Relaxed surfaces of LuSbS3 (Pnma)

Miller indices refer to the conventional cell with roughly a = 9.6 Å, b = 3.9 Å, c = 13.5 Å. A slab's termination, or an adsorbate's site, needn't be the most stable one. Unless it was free, the lattice is the bulk crystal's, which may come from another functional.

A (001) slab (4 Lu, 12 S and 4 Sb atoms), relaxed in r2SCAN+rVV10:
20
Lattice="3.8367 0 0 0 9.7604 0 0 0 27.2749" pbc="T T F"
S 0.959 8.051 7.572
Sb 2.878 9.413 8.602
S 2.878 4.869 8.762
Lu 0.959 6.348 9.688
S 0.959 1.512 10.222
S 2.878 8.106 10.668
Lu 2.878 3.336 10.829
S 0.959 4.808 11.87
Sb 0.959 0.408 12.583
S 2.878 1.95 13.219
S 2.878 6.83 14.056
Sb 0.959 5.288 14.691
S 0.959 9.688 15.404
Lu 2.878 8.216 16.446
S 2.878 3.226 16.607
S 0.959 6.393 17.053
Lu 0.959 1.468 17.587
S 2.878 9.749 18.513
Sb 2.878 4.533 18.673
S 0.959 3.171 19.702

A (103) slab (12 Lu, 36 S and 12 Sb atoms), relaxed in r2SCAN+rVV10 with the first 32 atoms held:
60
Lattice="3.8367 0 0 0 32.0357 0 0 0 30.6388" pbc="T T F"
Lu 0.959 1.25 12.411
S 2.878 3.163 12.466
S 2.878 12.17 12.681
S 0.959 15.274 12.709
S 2.878 31.534 12.816
S 2.878 18.96 12.964
S 0.959 21.997 13.716
S 0.959 9.423 13.863
S 2.878 25.683 13.97
S 0.959 28.787 13.998
S 0.959 5.758 14.213
Lu 2.878 7.672 14.269
Sb 2.878 3.282 15.032
S 0.959 1.602 15.1
Lu 2.878 23.322 15.098
Sb 0.959 20.014 15.349
Sb 2.878 29.864 15.29
S 2.878 16.24 15.539
Lu 0.959 26.556 15.541
Sb 0.959 14.561 15.607
Lu 0.959 10.171 16.37
S 2.878 12.084 16.426
S 2.878 21.091 16.64
S 0.959 24.195 16.669
S 2.878 8.419 16.776
S 2.878 27.881 16.923
S 0.959 30.918 17.675
S 0.959 18.344 17.822
S 2.878 2.568 17.93
S 0.959 5.673 17.958
S 0.959 14.679 18.173
Lu 2.878 16.593 18.228
S 2.878 30.128 7.574
Sb 0.959 28.578 8.184
S 0.959 13.091 9.742
S 0.959 0.654 9.89
S 2.878 16.745 9.942
S 0.959 20.03 10.09
Lu 2.878 30.986 10.27
S 0.959 29.01 10.51
Lu 2.878 14.461 11.093
Sb 0.959 11.241 11.324
Lu 0.959 17.653 11.424
S 2.878 7.211 11.534
Sb 2.878 20.946 11.533
Sb 0.959 5.522 11.769
Sb 2.878 12.32 18.87
S 0.959 10.632 19.105
Sb 0.959 28.932 19.105
Lu 2.878 0.189 19.215
Sb 2.878 6.601 19.315
Lu 0.959 3.382 19.545
S 2.878 20.868 20.129
Lu 0.959 18.892 20.369
S 2.878 29.848 20.549
S 0.959 1.098 20.697
S 2.878 17.188 20.749
S 2.878 4.751 20.897
Sb 2.878 21.3 22.455
S 0.959 19.75 23.065
